Relaxed structures: amorphous Si70Y24Al6 oxynitride with 50% N

A learned potential made each cell by melting and quenching, and DFT then relaxed it at 0 K.

A cell of the glass, with its volume free (Al3N31O31Si29Y10), relaxed in r2SCAN+rVV10:
104
Lattice="10.9025 0 0 0 10.9025 0 0 0 10.9025" pbc="T T T"
N 0.971 3.85 0.038
O 5.436 4.845 0.278
O 3.258 10.253 0.405
O 8.716 4.932 0.525
N 5.928 10.051 0.506
Si 2.604 0.862 0.655
O 10.039 1.783 0.668
Al 5.197 6.57 0.707
Si 9.247 0.335 0.784
O 3.704 1.951 1.077
Si 10.683 8.489 1.108
N 2.842 5.722 1.259
N 1.364 8.044 1.276
Si 4.475 9.647 1.339
Si 1.492 4.688 1.434
Si 7.729 7.844 1.408
N 4.105 7.982 1.442
O 6.682 6.641 1.645
N 10.352 10.139 1.617
Si 9.476 5.668 1.74
N 9.381 7.405 1.703
N 7.969 0.622 1.914
O 0.127 5.346 1.999
Si 2.646 7.264 2.026
Y 4.408 3.748 2.07
Si 6.661 10.386 2.067
O 1.845 0.635 2.166
O 1.956 3.686 2.686
N 7.345 8.943 2.682
Si 0.446 0.007 2.776
O 8.568 3.041 2.824
N 5.024 10.362 2.802
Si 8.715 1.458 3.221
O 8.858 5.501 3.32
N 10.41 1.183 3.576
N 5.182 2.327 3.663
O 2.965 7.347 3.656
Y 3.58 0.898 3.938
O 1.131 9.909 3.905
Si 8.737 4.053 4.101
Y 8.719 7.813 4.058
N 3.879 4.689 4.232
O 10.882 7.423 4.172
Si 2.291 3.955 4.356
Y 5.318 8.643 4.41
N 7.748 1.284 4.594
Si 6.405 2.502 4.743
Si 3.241 6.162 4.8
Si 0.141 2.156 4.905
Si 0.382 8.897 4.942
N 1.831 2.426 4.992
N 9.985 3.474 5.101
N 7.314 3.958 5.059
N 1.683 5.403 5.153
O 7.141 7.237 5.343
Si 0.565 6.566 5.54
N 9.766 9.522 5.452
O 4.235 10.319 5.514
O 6.72 9.841 5.695
N 4.288 6.951 5.863
Si 7.222 0.445 5.958
N 1.28 8.022 6.078
O 10.681 1.242 6.347
Y 6.14 5.458 6.296
O 10.098 6.106 6.318
N 6.258 1.828 6.401
Si 9.941 10.657 6.741
Y 8.646 2.897 6.813
O 2.124 10.655 6.847
Si 3.772 10.49 7.083
Y 7.613 8.482 7.166
N 8.37 0.321 7.26
Si 4.315 7.416 7.524
Al 1.674 9.043 7.498
O 5.967 7.282 7.722
Si 5.363 2.168 7.849
N 4.1 1.043 7.917
Si 9.566 5.887 7.875
N 3.622 8.956 7.929
Y 1.752 1.573 7.985
N 5.066 3.875 7.961
N 8.203 4.909 7.972
N 10.783 9.951 8.014
O 9.385 7.52 8.306
N 2.22 3.803 8.403
Si 3.628 4.658 8.354
N 3.545 6.29 8.552
O 10.849 5.445 8.786
O 6.65 9.756 8.819
O 1.151 7.98 8.876
Si 10.537 8.585 8.947
Al 7.567 0.396 8.964
O 6.687 1.971 8.99
O 10.765 2.771 9.043
Si 0.835 4.195 9.256
Y 7.186 4.281 10.017
O 8.675 0.075 10.223
O 5.272 7.715 10.162
Y 2.892 7.928 10.157
Si 6.333 8.949 10.206
N 1.534 1.131 10.303
O 10.211 8.666 10.477
Si 0.352 2.262 10.627
O 7.701 8.247 10.729

A cell of the glass, with its volume free (Al2N29O29Si28Y9), relaxed in r2SCAN+rVV10:
97
Lattice="10.5753 0 0 0 10.5753 0 0 0 10.5753" pbc="T T T"
Si 3.928 3.754 0.019
O 10.157 4.3 0.11
O 1.45 6.369 0.059
O 6.675 5.337 0.452
Si 10.251 8.918 0.555
Si 1.844 7.852 0.708
Si 9.157 3.177 0.781
Al 10.56 5.816 0.948
N 9.091 10.014 1.02
Y 6.735 10.067 1
N 10.312 2.013 1.201
O 8.941 6.366 1.212
N 3.359 8.066 1.341
O 4.412 3.524 1.516
O 4.885 0.768 1.651
Si 7.722 5.458 1.698
N 0.474 7.949 1.85
Y 2.695 10.453 1.765
O 5.74 8.349 1.924
Si 9.664 0.681 1.989
N 8.348 3.823 2.198
Si 4.672 2.181 2.397
O 0.456 5.571 2.689
Si 4.34 8.062 2.75
O 0.34 0.208 2.983
N 8.367 1.125 3.117
O 3.164 1.936 3.05
N 7.223 6.195 3.133
Si 7.62 2.709 3.322
N 5.923 2.566 3.424
Si 0.456 7.1 3.363
N 4.434 6.566 3.665
O 7.832 9.077 3.702
N 3.745 9.348 3.764
Y 0.226 3.816 3.931
Si 8.024 7.445 4.088
Si 5.938 6 4.269
N 2.464 4.332 4.449
N 1.9 7.167 4.352
N 9.712 7.43 4.436
Si 8.052 10.546 4.419
Si 2.751 2.652 4.543
Si 0.522 0.47 4.632
Si 3.083 5.913 4.655
N 1.223 1.955 4.858
Si 2.564 8.716 4.866
N 7.632 3.162 4.986
Si 5.853 2.99 5.143
N 1.202 9.628 5.092
N 5.392 4.652 5.21
O 6.764 0.335 5.261
N 6.884 7.025 5.322
N 4.168 2.148 5.42
N 9.475 10.527 5.522
Al 10.317 8.721 5.637
Y 4.822 10.349 5.82
N 9.993 4.305 5.87
Si 8.62 3.397 6.298
N 3.621 6.289 6.409
N 3.215 8.911 6.432
Si 4.796 5.106 6.751
O 5.944 2.707 6.971
Si 6.762 7.026 6.99
O 8.765 2.005 7.11
Si 4.296 2.393 7.106
Si 9.271 0.505 7.277
Si 4.021 7.774 7.359
O 0.072 8.529 7.379
N 5.743 8.455 7.407
O 3.815 3.934 7.502
Si 10.173 4.664 7.499
O 8.521 4.333 7.779
N 5.997 5.721 7.76
N 8.139 7.647 7.753
N 3.799 0.986 7.85
O 8.048 10.265 8.033
O 0.096 0.573 8.135
O 10.506 6.146 8.1
O 0.772 3.815 8.192
Si 9.706 7.568 8.321
Y 1.956 9.705 8.3
Si 7.126 8.951 8.41
Y 2.35 5.5 8.773
N 3.332 7.674 8.892
Y 6.732 4.009 9.194
Si 4.308 1.041 9.489
Y 0.838 2.231 9.721
O 4.85 2.639 9.74
O 5.502 0.045 9.787
O 9.73 7.972 9.866
O 4.29 5.193 9.99
O 6.886 8.55 9.959
O 2.856 0.888 10.274
O 8.056 2.7 10.281
O 2.381 3.623 10.252
Y 5.103 7.218 10.436
N 1.277 9.317 10.537

A cell of the glass, with its volume free (Al2N30O29Si28Y10), relaxed in r2SCAN+rVV10:
99
Lattice="10.7259 0 0 0 10.7259 0 0 0 10.7259" pbc="T T T"
N 4.232 0.642 0.085
O 1.641 1.077 0.212
O 5.849 4.986 0.503
N 7.128 0.547 0.857
Si 1.703 5.502 0.885
O 1.718 7.206 0.89
Y 3.144 2.639 1.031
Si 0.954 8.759 1.018
N 2.567 9.385 1.123
O 9.532 3.341 1.152
N 3.2 4.854 1.209
N 4.523 7.285 1.189
O 9.807 0.248 1.368
N 8.224 8.543 1.384
Al 5.436 0.706 1.542
Si 4.673 5.624 1.495
O 8.317 5.843 1.544
Si 3.094 7.859 1.776
Si 8.243 10.318 1.77
Y 7.364 3.827 1.932
N 0.512 5.296 2.088
O 5.203 2.513 2.246
O 1.311 2.798 2.346
Si 10.68 3.67 2.256
O 0.227 9.028 2.416
Si 8.433 7.185 2.478
O 5.179 10.136 2.669
N 5.405 5.11 3
Si 10.288 10.47 2.997
N 2.313 7.199 3.279
Si 0.682 6.376 3.428
N 8.595 10.485 3.434
O 3.465 1.093 3.551
N 9.809 7.05 3.591
O 9.875 3.525 3.662
Si 5.129 3.47 3.764
N 7.366 7.052 3.872
Si 4.346 10.557 4.009
N 0.667 0.328 4.097
N 6.834 3.213 4.159
Si 5.934 6.18 4.237
Y 1.963 2.323 4.461
O 4.867 7.434 4.468
Si 3.246 7.716 4.644
N 3.157 9.425 4.619
O 0.695 5.429 4.794
N 3.879 3.587 4.88
Si 8.754 6.694 4.936
O 5.58 0.037 5.108
Y 7.56 1.169 5.137
Si 10.272 4.236 5.118
Si 1.587 10.059 5.088
N 8.807 5.039 5.482
Si 7.32 4.088 5.611
Y 6.589 8.823 5.749
N 6.169 5.415 5.774
N 0.626 8.809 5.792
N 0.317 3.035 5.964
N 2.79 6.944 6.084
O 2.096 0.385 6.324
N 8.595 7.639 6.309
O 8.214 10.281 6.302
Al 9.558 9.189 6.455
Si 1.36 7.556 6.611
Y 3.987 4.97 6.699
N 7.595 2.907 6.794
O 5.828 7.94 7.516
Si 0.529 3.247 7.6
O 1.801 4.394 7.726
Y 7.361 6.327 7.827
Si 2.37 0.74 7.872
O 3.809 1.428 8.028
N 0.69 7.028 8.069
O 10.177 9.492 8.07
O 1.144 1.784 8.268
Si 8.359 3.003 8.359
N 9.921 3.744 8.449
O 5.382 5.409 8.569
Si 1.642 5.689 8.775
O 6.054 0.511 8.943
O 3.089 6.345 8.851
Si 10.519 8.207 8.996
O 2.413 10.262 9.026
N 8.54 1.515 9.209
Si 4.796 1.458 9.352
N 7.553 4.201 9.374
Y 4.743 7.548 9.378
O 9.191 7.296 9.544
Si 5.893 4.31 9.695
O 8.055 9.669 9.724
Si 7.418 0.47 9.838
Y 10.451 0.537 9.842
N 4.886 3.008 9.875
O 6.805 7.298 9.953
N 0.996 5.098 10.172
Y 9.502 4.973 10.357
Si 8.016 8.206 10.442
N 0.204 9.04 10.355
Si 2.726 10.617 10.695

A cell of the glass, with its volume free (Al2N30O31Si29Y10), relaxed in r2SCAN+rVV10:
102
Lattice="10.7816 0 0 0 10.7816 0 0 0 10.7816" pbc="T T T"
Si 3.242 0.756 0.046
O 10.632 4.45 0.022
O 1.784 8.834 0.053
O 7.288 2.239 0.273
N 9.786 7.186 0.349
N 8.007 4.754 0.381
N 4.035 10.042 0.409
N 4.309 2.091 0.453
Y 0.223 1.984 0.705
Si 9.478 5.5 0.672
O 1.901 0.837 0.92
N 4.038 4.851 1.013
Si 2.738 6.045 0.978
N 3.709 7.465 1.108
Si 2.914 9.008 1.25
Si 5.566 10.319 1.232
Si 7.525 3.43 1.299
Si 5.447 7.357 1.389
N 6.037 8.864 1.929
Si 4.858 2.213 2.128
Si 10.065 7.484 2.07
N 9.489 0.85 2.31
N 6.165 3.446 2.318
O 9.076 8.834 2.312
N 9.536 5.865 2.366
N 6.395 6.452 2.447
N 5.191 0.616 2.534
N 2.107 5.414 2.476
O 8.889 3.404 2.64
Si 3.552 4.565 2.743
N 3.463 2.877 2.896
N 2.785 9.391 2.874
N 0.631 2.643 3.033
N 0.591 7.627 3.109
Si 6.11 4.989 3.197
Si 9.456 10.231 3.217
Si 9.868 2.093 3.413
Si 9.091 4.86 3.605
Si 2.109 2.271 3.698
Al 3.996 10.561 3.73
Al 1.043 5.961 3.833
Si 1.468 8.932 3.818
O 0.174 10.016 3.935
N 4.636 5.026 3.98
Y 6.74 8.43 3.984
O 7.529 4.868 4.24
N 2.649 0.807 4.418
N 8.467 10.107 4.618
N 10.297 5.195 4.793
O 5.154 9.965 4.963
N 9.391 2.085 5.065
O 2.086 5.985 5.328
O 2.097 2.985 5.381
O 4.933 7.61 5.511
N 1.724 8.648 5.463
Si 8.446 0.722 5.645
Si 2.618 1.467 5.93
O 8.528 7.078 6.019
Y 4.245 5.617 6.077
Y 10.414 9.184 6.096
O 7.092 1.396 6.151
Y 7.346 3.507 6.196
Si 9.797 5.987 6.29
Si 5.154 9.024 6.318
Si 1.769 7.235 6.382
Y 0.163 3.23 6.597
O 5.081 3.591 6.747
O 6.802 8.757 6.667
O 3.941 1.226 6.772
O 9.362 0.156 7.016
O 1.354 1.187 6.959
O 9.158 4.676 7.037
N 0.15 7.037 7.024
O 6.296 6.081 7.227
Si 7.36 7.319 7.194
O 2.92 7.061 7.546
N 4.515 9.54 7.793
Si 4.297 0.4 8.142
O 0.98 9.636 8.072
Si 5.429 3.047 8.235
O 0.923 4.332 8.271
O 6.964 3.576 8.404
Si 1.33 0.41 8.474
Si 9.44 0.282 8.713
O 7.961 7.276 8.707
N 5.505 1.442 8.799
O 8.133 1.15 8.954
N 2.886 0.64 9.142
N 0.018 1.139 9.248
O 4.582 4.05 9.294
Y 6.756 5.466 9.448
Y 0.325 7.956 9.433
Y 3.708 8.083 9.421
O 9.347 9.563 9.363
Si 1.213 4.672 9.801
Si 6.836 1.145 9.901
N 1.921 6.15 10.242
O 2.147 3.42 10.393
O 5.849 7.259 10.501
Si 3.776 3.601 10.693
Y 7.83 8.627 10.697
N 6.678 10.519 10.756

A cell of the glass, with its volume free (Al3N31O31Si29Y10), relaxed in r2SCAN+rVV10:
104
Lattice="11.0029 0 0 0 11.0029 0 0 0 11.0029" pbc="T T T"
Si 9.602 4.145 0.079
N 7.982 3.712 0.165
O 4.885 2.459 0.346
O 9.974 7.523 0.431
O 4.631 8.35 0.364
Si 4.358 0.888 0.629
N 2.247 3.707 0.694
Y 9.751 0.636 0.809
O 2.836 6.537 0.842
N 1.038 0.934 0.855
Si 7.041 10.464 0.949
Si 0.966 2.611 0.983
N 5.355 10.636 1.116
O 7.489 1.094 1.424
Si 3.723 3.034 1.472
N 9.701 4.936 1.604
Si 9.157 8.451 1.597
O 10.36 9.604 1.572
N 2.624 9.773 1.55
Si 7.986 4.524 1.71
Si 2.489 5.17 1.694
Y 1.033 7.959 1.709
Si 4.285 9.341 1.667
N 7.665 9.217 1.942
N 3.422 1.423 1.972
Si 2.103 0.313 2.07
N 6.694 5.527 2.057
N 3.938 4.508 2.276
N 0.373 2.899 2.561
Si 7.097 2.079 2.744
O 5.714 2.966 2.739
N 1.186 5.685 2.674
Si 10.88 4.554 2.808
Si 5.497 4.674 2.974
O 9.336 7.616 2.975
N 8.149 3.398 3.052
N 4.692 8.609 3.104
O 9.766 0.779 3.188
Y 6.674 7.452 3.335
N 1.301 0.321 3.554
Si 0.108 1.58 3.709
O 7.005 0.974 3.899
O 0.757 8.602 3.865
Y 9.386 9.688 4.174
N 10.284 4.593 4.432
N 5.484 5.475 4.425
Si 8.585 4.068 4.566
Si 3.932 8.497 4.599
Si 1.351 9.989 4.593
O 3.124 6.935 4.737
Y 0.934 6.529 5.123
N 7.729 8.319 5.229
N 2.914 9.684 5.186
N 0.21 2.106 5.297
Si 7.534 1.252 5.403
Si 4.516 6.255 5.5
O 8.674 0.138 5.702
N 8.161 2.8 5.668
N 5.086 7.895 5.73
Si 0.036 3.686 5.796
N 8.185 5.263 5.8
N 0.337 10.108 6.029
Si 8.339 6.933 6.117
O 9.956 7.297 6.235
O 6.227 0.994 6.305
O 1.259 4.66 6.283
Si 6.492 8.516 6.467
O 4.063 5.582 6.893
Al 2.178 9.61 6.851
Y 10.247 0.976 7.013
Si 8.452 3.929 6.975
Al 10.616 8.66 7.19
N 10.119 3.573 7.296
N 1.432 8.008 7.266
O 7.214 7.242 7.359
N 6.183 9.643 7.691
Si 6.367 0.304 7.763
O 9.244 9.423 8.022
O 2.696 10.622 8.122
O 7.483 3.971 8.205
O 7.906 0.718 8.318
O 2.085 2.169 8.514
Si 3.874 5.573 8.504
O 5.283 1.23 8.625
Al 3.471 1.122 8.652
Y 0.946 3.884 8.66
O 2.134 5.794 8.784
Si 1.423 7.338 8.792
O 10.735 7.334 8.923
O 4.331 4.163 9.089
Si 8.841 10.548 9.166
N 4.473 6.887 9.349
Y 6.445 8.133 9.461
N 10.337 0.232 9.569
Y 6.211 3.249 9.646
O 8.1 6.877 9.839
O 10.198 5.199 9.961
Si 9.648 6.764 10.015
N 1.993 8.193 10.142
Y 1.474 10.508 10.092
O 3.46 0.54 10.341
N 7.796 10.149 10.459
Si 3.494 7.456 10.59
O 10.741 2.954 10.866

A cell of the glass, with its volume free (Al3N31O31Si29Y10), relaxed in r2SCAN+rVV10:
104
Lattice="11.0243 0 0 0 11.0243 0 0 0 11.0243" pbc="T T T"
Si 6.228 3.46 0.132
N 0.909 8.356 0.25
Y 4.299 5.766 0.299
N 10.101 10.496 0.262
Si 1.402 6.741 0.503
O 9.366 7.696 0.63
O 6.202 10.115 0.625
O 4.654 3.464 0.715
Si 4.764 9.282 0.754
Si 9.547 6.095 0.915
N 0.155 5.781 1.228
O 4.857 7.764 1.297
O 1.523 1.003 1.442
N 7.316 3.508 1.408
N 10.15 2.072 1.492
O 3.761 10.31 1.545
Si 9.713 0.339 1.625
Y 3.691 1.684 1.631
O 1.66 3.473 1.801
N 2.573 6.192 1.779
Y 1.7 9.692 1.944
N 8.124 0.757 2.034
Si 8.483 2.438 2.071
O 8.541 5.822 2.123
Si 0.669 2.219 2.213
Si 1.344 5.075 2.205
Al 6.597 10.869 2.217
Si 7.506 4.696 2.693
O 5.405 0.956 2.897
O 10.574 10.712 2.91
O 6.658 9.407 3.143
N 8.521 3.429 3.459
O 2.903 8.616 3.538
N 6.291 5.438 3.577
Y 4.448 6.979 3.585
O 0.91 4.893 3.742
N 0.622 1.993 3.928
O 1.774 10.749 3.966
Si 0.261 0.334 4.261
N 3.502 2.08 4.308
O 9.093 8.903 4.343
Si 4.825 0.99 4.514
O 3.535 5.203 4.489
Si 7.473 9.109 4.463
Si 2.918 9.781 4.708
Si 1.98 2.242 5.027
Si 1.983 5.141 4.952
N 4.42 10.449 5.038
Si 8.769 3.692 5.056
Al 7.045 5.977 5.192
O 6.751 7.821 5.217
N 5.974 1.749 5.53
N 8.746 5.271 5.482
N 1.434 6.484 5.712
N 7.664 10.407 5.697
N 10.532 10.93 5.718
O 1.965 3.71 5.778
Si 9.359 9.687 5.812
O 4.095 7.575 5.936
N 8.721 2.35 6.033
Y 4.632 3.71 5.966
N 2.011 9.234 6.015
Si 7.41 1.103 6.131
O 1.583 1.279 6.296
Si 2.479 7.608 6.308
O 6.046 5.321 6.527
Y 10.362 6.388 6.561
Y 5.481 9.247 6.786
N 9.598 8.494 6.921
Si 0.306 0.612 7.152
Si 2.06 9.546 7.688
Si 8.966 2.301 7.777
N 7.617 1.191 7.908
O 2.767 5.236 7.945
O 3.595 10.15 7.942
N 2.23 7.872 8.035
N 10.433 1.623 8.177
N 4.577 2.763 8.156
Si 8.675 8.075 8.267
N 0.972 10.606 8.337
N 11.02 5.04 8.412
N 8.707 6.391 8.375
N 7.051 8.594 8.417
Y 6.469 6.062 8.516
O 8.612 3.701 8.57
Al 6.024 1.759 8.658
Si 2.971 6.63 8.837
O 5.606 0.016 8.928
Si 1.517 4.672 8.964
Si 9.476 5.047 9.062
Si 3.327 2.398 9.177
O 4.512 6.765 9.297
Si 4.09 10.677 9.41
N 1.869 3.107 9.486
O 9.479 8.904 9.487
Y 7.602 10.368 9.733
Y 0.684 1.071 10.04
N 3.291 0.962 10.104
N 2.117 5.943 10.166
O 6.514 2.122 10.306
O 4.129 9.305 10.275
O 6.199 4.894 10.367
O 9.214 5.136 10.668
Si 10.312 8.831 10.927
